Relaxed structures: Fm-3m LaSe(100) on Fm-3m Cu(111)

4 cells of LaSe(100) on 14 of Cu(111), with [011] along [1-21]; the film is strained by +2.7% and +1.6% in the plane and −0.5% along its normal. The learned potential PET-MAD placed the film on the substrate, for up to three pairs of terminations. DFT then relaxed up to 6 Å on each side of the interface, with the rest of the substrate held and the rest of the film rigid, and the same atoms of each slab alone.

The interface (84 Cu, 16 La and 16 Se atoms), relaxed in r2SCAN+rVV10:
116
Lattice="0 4.3716 0 -17.6675 0 0 0 0 35.84" pbc="T T F"
Cu -16.405 0.724 6.845
Cu -13.881 0.724 6.845
Cu -11.357 0.724 6.845
Cu -8.833 0.724 6.845
Cu -6.309 0.724 6.845
Cu -3.785 0.724 6.845
Cu -1.261 0.724 6.845
Cu -15.143 2.909 6.845
Cu -12.619 2.909 6.845
Cu -10.095 2.909 6.845
Cu -7.571 2.909 6.845
Cu -5.047 2.909 6.845
Cu -2.523 2.909 6.845
Cu 0.001 2.909 6.845
Cu -15.144 1.452 8.872
Cu -12.62 1.452 8.872
Cu -10.096 1.452 8.872
Cu -7.572 1.452 8.872
Cu -5.048 1.452 8.872
Cu -2.524 1.452 8.872
Cu 0 1.452 8.872
Cu -16.406 3.638 8.872
Cu -13.882 3.638 8.872
Cu -11.358 3.638 8.872
Cu -8.834 3.638 8.872
Cu -6.31 3.638 8.872
Cu -3.786 3.638 8.872
Cu -1.262 3.638 8.872
Cu -17.663 0.002 10.905
Cu -15.139 0.002 10.905
Cu -12.615 0.002 10.905
Cu -10.091 0.002 10.905
Cu -7.567 0.002 10.905
Cu -5.043 0.002 10.905
Cu -2.519 0.002 10.905
Cu -16.401 2.188 10.905
Cu -13.877 2.188 10.905
Cu -11.353 2.188 10.905
Cu -8.829 2.188 10.905
Cu -6.305 2.188 10.905
Cu -3.781 2.188 10.905
Cu -1.257 2.188 10.905
Cu -16.401 0.729 12.942
Cu -13.879 0.731 12.941
Cu -11.351 0.731 12.941
Cu -8.829 0.73 12.941
Cu -6.303 0.732 12.944
Cu -3.78 0.729 12.942
Cu -1.258 0.732 12.945
Cu -17.663 2.918 12.961
Cu -15.139 2.926 12.965
Cu -12.615 2.916 12.956
Cu -10.09 2.927 12.965
Cu -7.566 2.917 12.959
Cu -5.043 2.923 12.964
Cu -2.518 2.922 12.963
Cu -17.652 1.446 14.977
Cu -12.613 1.438 14.972
Cu -7.574 1.443 14.976
Cu -15.145 1.464 14.966
Cu -10.086 1.465 14.964
Cu -5.03 1.458 14.972
Cu -2.531 1.456 14.974
Cu -16.412 3.665 15.016
Cu -13.86 3.67 15.005
Cu -11.369 3.668 15.007
Cu -8.813 3.665 15.014
Cu -6.313 3.673 15.005
Cu -3.779 3.663 15.017
Cu -1.25 3.673 15.005
Cu -6.309 2.176 16.934
Cu -1.253 2.177 16.931
Cu -16.404 2.172 17.009
Cu -13.864 2.173 16.952
Cu -11.364 2.172 16.96
Cu -8.822 2.171 16.997
Cu -3.78 2.173 17.03
Cu -10.097 4.365 17.045
Cu -15.127 4.365 17.052
Cu -5.057 4.366 17.092
Cu -2.504 4.366 17.109
Cu -7.559 4.362 17.209
Cu -0.004 4.363 17.188
Cu -12.615 4.36 17.251
La -14.744 2.196 19.639
La -10.34 2.198 19.633
La -5.922 2.191 19.66
La -1.496 2.19 19.664
Se -16.964 0.007 20.03
Se -12.544 0.009 20.047
Se -8.12 0.008 20.034
Se -3.707 0.005 20.024
Se -14.752 2.184 22.863
Se -10.332 2.184 22.861
Se -5.915 2.185 22.866
Se -1.5 2.185 22.867
La -16.962 4.37 22.998
La -12.542 4.37 23.001
La -8.122 4.37 22.999
La -3.707 4.371 22.997
La -14.75 2.184 26.004
La -10.333 2.184 26.004
La -5.916 2.184 26.004
La -1.499 2.184 26.004
Se -16.959 4.371 25.968
Se -12.543 4.371 25.968
Se -8.126 4.371 25.968
Se -3.709 4.371 25.968
La -16.959 0.003 28.848
La -12.542 0.003 28.848
La -8.126 0.003 28.848
La -3.709 0.003 28.848
Se -14.749 2.188 29.123
Se -10.332 2.188 29.123
Se -5.916 2.188 29.123
Se -1.499 2.188 29.123

The strained slab of Fm-3m LaSe(100) alone (16 La and 16 Se atoms), relaxed in r2SCAN+rVV10:
32
Lattice="0 4.3716 0 -17.6675 0 0 0 0 22.4" pbc="T T F"
Se -16.954 4.359 6.521
Se -12.537 4.359 6.521
Se -8.12 4.359 6.521
Se -3.704 4.359 6.521
La -14.746 2.173 6.817
La -10.329 2.173 6.817
La -5.912 2.173 6.817
La -1.495 2.173 6.817
La -16.954 4.357 9.643
La -12.537 4.357 9.643
La -8.12 4.357 9.643
La -3.704 4.357 9.643
Se -14.746 2.171 9.718
Se -10.329 2.171 9.718
Se -5.912 2.171 9.718
Se -1.495 2.171 9.718
La -14.745 2.171 12.718
La -10.328 2.171 12.718
La -5.911 2.171 12.718
La -1.494 2.171 12.718
Se -16.954 4.357 12.682
Se -12.538 4.357 12.682
Se -8.121 4.357 12.682
Se -3.704 4.357 12.682
La -16.954 4.36 15.562
La -12.537 4.36 15.562
La -8.121 4.36 15.562
La -3.704 4.36 15.562
Se -14.744 2.174 15.837
Se -10.328 2.174 15.837
Se -5.911 2.174 15.837
Se -1.494 2.174 15.837
